Relaxed surfaces of MgSiO3 (Pnma)

Miller indices refer to the conventional cell with roughly a = 4.9 Å, b = 6.9 Å, c = 4.8 Å. A slab's termination, or an adsorbate's site, needn't be the most stable one. Unless it was free, the lattice is the bulk crystal's, which may come from another functional.

A (120) slab (12 Mg, 36 O and 12 Si atoms), relaxed in r2SCAN with the first 22 atoms held:
60
Lattice="4.774 0 0 0 12.0399 0 0 0 22.4721" pbc="T T F"
O 0.938 3.484 9.658
O 3.325 2.67 9.987
O 0.938 9.082 10.261
Mg 2.459 0.845 10.366
O 4.28 6.96 10.433
Si 2.387 4.088 10.529
Si 2.387 10.108 10.529
O 0.494 1.216 10.626
Mg 2.315 7.331 10.692
O 3.836 11.133 10.797
O 1.449 5.506 11.071
O 3.836 4.692 11.401
O 1.449 11.104 11.675
Mg 4.702 2.867 11.78
O 2.881 8.982 11.847
Si 0 0.089 11.943
Si 0 6.109 11.943
O 1.893 3.237 12.039
Mg 0.072 9.352 12.106
O 3.325 1.115 12.211
O 0.938 7.527 12.485
O 3.325 6.713 12.814
O 1.972 5.158 6.751
O 2.628 11.088 6.761
Mg 2.436 9.255 7.419
Mg 2.369 3.349 7.467
O 4.278 2.981 7.631
O 3.57 7.251 7.833
O 0.506 9.155 7.811
Si 2.483 0.129 7.887
Si 2.422 6.095 7.917
O 1.581 1.486 8.03
O 3.947 0.556 8.542
O 1.202 6.85 8.751
Si 4.723 2.148 8.961
Si 4.734 8.103 9.002
Mg 4.764 10.75 8.992
O 2.91 5.002 9.09
O 1.877 11.287 9.227
O 3.297 9.196 9.311
Mg 0.056 5.214 9.38
Mg 2.443 4.983 13.092
O 0.91 1.001 13.161
O 4.264 10.95 13.246
O 0.523 5.195 13.383
Si 2.347 2.094 13.47
Si 2.336 8.049 13.511
Mg 2.377 11.487 13.48
O 3.589 3.347 13.721
O 1.56 9.641 13.93
O 3.968 8.711 14.443
O 1.183 2.946 14.639
Si 0.036 4.102 14.555
Si 0.096 10.068 14.586
O 2.893 1.042 14.661
O 1.891 7.216 14.841
Mg 4.756 6.848 15.005
Mg 0.049 0.942 15.053
O 4.359 5.039 15.721
O 0.241 11.149 15.711

A (120) slab (12 Mg, 36 O and 12 Si atoms), relaxed in r2SCAN with the first 34 atoms held:
60
Lattice="4.774 0 0 0 12.0399 0 0 0 22.4721" pbc="T T F"
O 1.972 5.158 5.501
O 2.628 11.088 5.511
Mg 2.369 3.349 6.217
Mg 2.436 9.255 6.169
O 4.278 2.981 6.381
Si 2.483 0.129 6.637
O 3.57 7.251 6.583
O 0.506 9.155 6.561
Si 2.422 6.095 6.667
O 1.581 1.486 6.78
O 3.947 0.556 7.292
O 1.202 6.85 7.501
Si 4.723 2.148 7.711
Mg 4.764 10.75 7.742
O 2.91 5.002 7.84
Si 4.734 8.103 7.752
O 1.877 11.287 7.977
Mg 0.056 5.214 8.13
O 3.297 9.196 8.061
O 0.938 3.484 8.408
O 3.325 2.67 8.737
O 0.938 9.082 9.011
Mg 2.459 0.845 9.116
O 4.28 6.96 9.183
Si 2.387 4.088 9.279
Si 2.387 10.108 9.279
O 0.494 1.216 9.376
Mg 2.315 7.331 9.442
O 3.836 11.133 9.547
O 1.449 5.506 9.821
O 3.836 4.692 10.151
O 1.449 11.104 10.425
Mg 4.702 2.867 10.53
O 2.881 8.982 10.597
Si 0.007 0.11 10.651
Si 0.017 6.18 10.734
Mg 0.058 9.302 10.753
O 1.842 3.218 10.857
O 3.345 1.148 10.964
O 0.983 7.547 11.174
O 3.395 6.717 11.636
Mg 2.459 4.992 11.826
O 0.918 0.986 11.907
O 4.257 10.936 11.949
O 0.548 5.214 12.149
Si 2.331 2.113 12.238
Mg 2.384 11.508 12.226
Si 2.37 8.097 12.287
O 3.575 3.378 12.491
O 1.567 9.657 12.672
O 3.958 8.718 13.167
Si 0.036 4.118 13.317
Si 0.088 10.086 13.285
O 2.894 1.056 13.413
O 1.153 2.931 13.419
O 1.87 7.25 13.581
Mg 0.051 0.959 13.797
Mg 4.749 6.855 13.769
O 0.216 11.154 14.425
O 4.368 5.057 14.486

A (120) slab with F added as an adsorbate (1 F, 24 Mg, 72 O and 24 Si atoms, net moment 1 μB), relaxed in r2SCAN with the first 68 atoms held:
121
Lattice="9.5479 0 0 0 12.0399 0 0 0 22.4721" pbc="T T F"
O 1.972 5.158 5.501
O 6.746 5.158 5.501
O 2.628 11.088 5.511
O 7.402 11.088 5.511
Mg 2.369 3.349 6.217
Mg 7.143 3.349 6.217
Mg 2.436 9.255 6.169
Mg 7.21 9.255 6.169
O 4.278 2.981 6.381
O 9.052 2.981 6.381
Si 2.483 0.129 6.637
Si 7.257 0.129 6.637
O 3.57 7.251 6.583
O 8.344 7.251 6.583
O 0.506 9.155 6.561
O 5.28 9.155 6.561
Si 2.422 6.095 6.667
Si 7.196 6.095 6.667
O 1.581 1.486 6.78
O 6.355 1.486 6.78
O 3.947 0.556 7.292
O 8.721 0.556 7.292
O 1.202 6.85 7.501
O 5.976 6.85 7.501
Si 4.723 2.148 7.711
Si 9.497 2.148 7.711
Mg 4.764 10.75 7.742
Mg 9.538 10.75 7.742
O 2.91 5.002 7.84
O 7.684 5.002 7.84
Si 4.734 8.103 7.752
Si 9.508 8.103 7.752
O 1.877 11.287 7.977
O 6.651 11.287 7.977
Mg 0.056 5.214 8.13
Mg 4.83 5.214 8.13
O 3.297 9.196 8.061
O 8.071 9.196 8.061
O 0.938 3.484 8.408
O 5.712 3.484 8.408
O 3.325 2.67 8.737
O 8.099 2.67 8.737
O 0.938 9.082 9.011
O 5.712 9.082 9.011
Mg 2.459 0.845 9.116
Mg 7.233 0.845 9.116
O 4.28 6.96 9.183
O 9.054 6.96 9.183
Si 2.387 4.088 9.279
Si 7.161 4.088 9.279
Si 2.387 10.108 9.279
Si 7.161 10.108 9.279
O 0.494 1.216 9.376
O 5.268 1.216 9.376
Mg 2.315 7.331 9.442
Mg 7.089 7.331 9.442
O 3.836 11.133 9.547
O 8.61 11.133 9.547
O 1.449 5.506 9.821
O 6.223 5.506 9.821
O 3.836 4.692 10.151
O 8.61 4.692 10.151
O 1.449 11.104 10.425
O 6.223 11.104 10.425
Mg 4.702 2.867 10.53
Mg 9.476 2.867 10.53
O 2.881 8.982 10.597
O 7.655 8.982 10.597
Si 9.529 0.119 10.645
Si 4.784 0.133 10.673
Si 9.52 6.099 10.723
Si 4.863 6.156 10.73
Mg 0.043 9.306 10.741
Mg 4.837 9.333 10.736
O 6.627 3.149 10.77
O 8.08 1.07 10.938
O 1.871 3.209 10.88
O 3.317 1.112 10.969
O 0.945 7.548 11.214
O 5.766 7.592 11.163
O 3.363 6.743 11.603
O 8.178 6.674 11.734
Mg 2.628 4.907 11.843
O 0.868 1.016 11.877
O 5.64 1.037 11.98
O 4.264 10.942 11.979
O 9.021 10.919 11.953
O 5.243 5.296 12.134
Si 2.32 2.052 12.226
Si 7.141 2.209 12.182
O 0.684 5.236 12.154
Si 2.381 8.112 12.199
Mg 2.347 11.448 12.192
Mg 7.154 11.583 12.223
O 8.553 3.232 12.295
Si 7.122 8.092 12.255
O 3.669 3.211 12.521
O 1.538 9.62 12.69
O 6.344 9.644 12.695
Mg 7.062 5.298 13.007
O 3.933 8.697 13.098
Si 0.052 4.084 13.179
O 8.695 8.704 13.192
O 6.284 3.321 13.297
Si 4.853 10.034 13.287
Si 0.049 10.076 13.293
O 2.728 0.928 13.409
O 7.675 1.122 13.387
O 1.224 2.992 13.479
Mg 0.011 6.859 13.482
Mg 4.598 6.804 13.586
O 1.94 7.247 13.573
O 6.569 7.197 13.552
Si 4.749 3.724 13.68
Mg 0.061 0.96 13.785
Mg 4.592 0.757 13.926
O 8.803 5.068 14.163
O 4.39 5.057 14.45
O 0.173 11.142 14.432
O 4.899 10.999 14.514
F 4.532 2.5 14.81

A (120) slab (24 Mg, 72 O and 24 Si atoms), relaxed in r2SCAN with the first 68 atoms held:
120
Lattice="9.5479 0 0 0 12.0399 0 0 0 22.4721" pbc="T T F"
O 1.972 5.158 5.501
O 6.746 5.158 5.501
O 2.628 11.088 5.511
O 7.402 11.088 5.511
Mg 2.369 3.349 6.217
Mg 7.143 3.349 6.217
Mg 2.436 9.255 6.169
Mg 7.21 9.255 6.169
O 4.278 2.981 6.381
O 9.052 2.981 6.381
Si 2.483 0.129 6.637
Si 7.257 0.129 6.637
O 3.57 7.251 6.583
O 8.344 7.251 6.583
O 0.506 9.155 6.561
O 5.28 9.155 6.561
Si 2.422 6.095 6.667
Si 7.196 6.095 6.667
O 1.581 1.486 6.78
O 6.355 1.486 6.78
O 3.947 0.556 7.292
O 8.721 0.556 7.292
O 1.202 6.85 7.501
O 5.976 6.85 7.501
Si 4.723 2.148 7.711
Si 9.497 2.148 7.711
Mg 4.764 10.75 7.742
Mg 9.538 10.75 7.742
O 2.91 5.002 7.84
O 7.684 5.002 7.84
Si 4.734 8.103 7.752
Si 9.508 8.103 7.752
O 1.877 11.287 7.977
O 6.651 11.287 7.977
Mg 0.056 5.214 8.13
Mg 4.83 5.214 8.13
O 3.297 9.196 8.061
O 8.071 9.196 8.061
O 0.938 3.484 8.408
O 5.712 3.484 8.408
O 3.325 2.67 8.737
O 8.099 2.67 8.737
O 0.938 9.082 9.011
O 5.712 9.082 9.011
Mg 2.459 0.845 9.116
Mg 7.233 0.845 9.116
O 4.28 6.96 9.183
O 9.054 6.96 9.183
Si 2.387 4.088 9.279
Si 7.161 4.088 9.279
Si 2.387 10.108 9.279
Si 7.161 10.108 9.279
O 0.494 1.216 9.376
O 5.268 1.216 9.376
Mg 2.315 7.331 9.442
Mg 7.089 7.331 9.442
O 3.836 11.133 9.547
O 8.61 11.133 9.547
O 1.449 5.506 9.821
O 6.223 5.506 9.821
O 3.836 4.692 10.151
O 8.61 4.692 10.151
O 1.449 11.104 10.425
O 6.223 11.104 10.425
Mg 4.702 2.867 10.53
Mg 9.476 2.867 10.53
O 2.881 8.982 10.597
O 7.655 8.982 10.597
Si 0.006 0.113 10.642
Si 4.781 0.127 10.646
Si 4.883 6.148 10.734
Si 9.485 6.112 10.728
Mg 4.837 9.32 10.74
O 6.606 3.131 10.794
Mg 0.055 9.302 10.751
O 1.832 3.218 10.87
O 8.128 1.105 10.953
O 3.332 1.163 10.96
O 0.958 7.531 11.243
O 5.787 7.571 11.163
O 3.466 6.724 11.64
Mg 2.481 5.016 11.735
O 8.168 6.709 11.762
O 0.922 0.999 11.922
O 5.675 1.002 11.896
O 9.032 10.929 11.949
O 4.255 10.969 11.937
O 5.393 5.187 12.148
Si 2.336 2.116 12.226
Si 7.092 2.168 12.166
O 0.601 5.223 12.155
Si 2.422 8.145 12.234
Mg 2.375 11.527 12.249
Mg 7.171 11.563 12.193
Si 7.102 8.13 12.267
O 8.368 3.333 12.419
O 3.541 3.413 12.498
O 1.557 9.651 12.685
O 6.357 9.69 12.674
Mg 7.161 5.51 13.122
O 3.962 8.796 13.11
Si 9.534 4.106 13.228
O 8.72 8.726 13.216
Si 4.792 4.127 13.284
Si 0.074 10.103 13.294
Si 4.88 10.142 13.266
O 2.917 1.092 13.414
O 7.624 1.096 13.385
O 5.928 2.969 13.431
O 1.114 2.969 13.493
Mg 0.163 6.913 13.481
O 2.067 7.249 13.583
O 6.489 7.285 13.574
Mg 4.43 6.917 13.75
Mg 0.001 0.998 13.778
Mg 4.87 1 13.787
O 8.839 5.159 14.23
O 0.217 11.191 14.414
O 5.001 11.189 14.422
O 4.437 5.08 14.481

A (120) slab with F added as an adsorbate (1 F, 24 Mg, 72 O and 24 Si atoms, net moment 1 μB), relaxed in HSE06+D4 with the first 68 atoms held:
121
Lattice="9.5479 0 0 0 12.0399 0 0 0 22.4721" pbc="T T F"
O 1.972 5.158 5.501
O 6.746 5.158 5.501
O 2.628 11.088 5.511
O 7.402 11.088 5.511
Mg 2.369 3.349 6.217
Mg 7.143 3.349 6.217
Mg 2.436 9.255 6.169
Mg 7.21 9.255 6.169
O 4.278 2.981 6.381
O 9.052 2.981 6.381
Si 2.483 0.129 6.637
Si 7.257 0.129 6.637
O 3.57 7.251 6.583
O 8.344 7.251 6.583
O 0.506 9.155 6.561
O 5.28 9.155 6.561
Si 2.422 6.095 6.667
Si 7.196 6.095 6.667
O 1.581 1.486 6.78
O 6.355 1.486 6.78
O 3.947 0.556 7.292
O 8.721 0.556 7.292
O 1.202 6.85 7.501
O 5.976 6.85 7.501
Si 4.723 2.148 7.711
Si 9.497 2.148 7.711
Mg 4.764 10.75 7.742
Mg 9.538 10.75 7.742
O 2.91 5.002 7.84
O 7.684 5.002 7.84
Si 4.734 8.103 7.752
Si 9.508 8.103 7.752
O 1.877 11.287 7.977
O 6.651 11.287 7.977
Mg 0.056 5.214 8.13
Mg 4.83 5.214 8.13
O 3.297 9.196 8.061
O 8.071 9.196 8.061
O 0.938 3.484 8.408
O 5.712 3.484 8.408
O 3.325 2.67 8.737
O 8.099 2.67 8.737
O 0.938 9.082 9.011
O 5.712 9.082 9.011
Mg 2.459 0.845 9.116
Mg 7.233 0.845 9.116
O 4.28 6.96 9.183
O 9.054 6.96 9.183
Si 2.387 4.088 9.279
Si 7.161 4.088 9.279
Si 2.387 10.108 9.279
Si 7.161 10.108 9.279
O 0.494 1.216 9.376
O 5.268 1.216 9.376
Mg 2.315 7.331 9.442
Mg 7.089 7.331 9.442
O 3.836 11.133 9.547
O 8.61 11.133 9.547
O 1.449 5.506 9.821
O 6.223 5.506 9.821
O 3.836 4.692 10.151
O 8.61 4.692 10.151
O 1.449 11.104 10.425
O 6.223 11.104 10.425
Mg 4.702 2.867 10.53
Mg 9.476 2.867 10.53
O 2.881 8.982 10.597
O 7.655 8.982 10.597
Si 9.533 0.116 10.629
Si 4.781 0.142 10.658
Si 9.509 6.096 10.71
Si 4.845 6.201 10.672
Mg 0.045 9.295 10.735
Mg 4.833 9.348 10.723
O 6.632 3.149 10.766
O 3.312 1.115 10.95
O 8.079 1.066 10.929
O 1.874 3.213 10.867
O 5.773 7.6 11.119
O 0.965 7.536 11.206
O 3.46 6.711 11.63
O 8.174 6.683 11.73
Mg 2.598 4.926 11.827
O 0.869 1.017 11.866
O 9.019 10.922 11.939
O 5.637 1.049 11.952
O 5.404 5.219 11.98
O 4.271 10.975 11.956
Si 7.154 2.187 12.148
O 0.665 5.236 12.118
Si 2.316 2.056 12.194
Si 2.377 8.12 12.206
Si 7.113 8.09 12.227
Mg 2.347 11.451 12.177
Mg 7.156 11.58 12.188
O 8.575 3.193 12.295
O 3.699 3.209 12.47
O 1.522 9.623 12.653
O 6.349 9.653 12.663
Si 0.061 4.082 13.144
Mg 7.08 5.355 13.109
O 3.928 8.766 13.056
O 8.693 8.689 13.172
Si 4.873 10.072 13.25
O 6.31 3.296 13.285
Si 0.041 10.064 13.267
O 2.745 0.943 13.374
O 7.648 1.096 13.363
O 1.269 3.03 13.427
Mg 0.119 6.866 13.43
O 6.482 7.214 13.508
Si 4.779 3.668 13.623
Mg 4.459 6.939 13.62
O 2.022 7.234 13.551
Mg 0.008 0.917 13.728
Mg 4.609 0.766 13.863
O 8.833 5.076 14.138
O 4.484 5.103 14.2
O 0.17 11.127 14.407
O 4.932 11.03 14.478
F 4.512 2.531 14.794
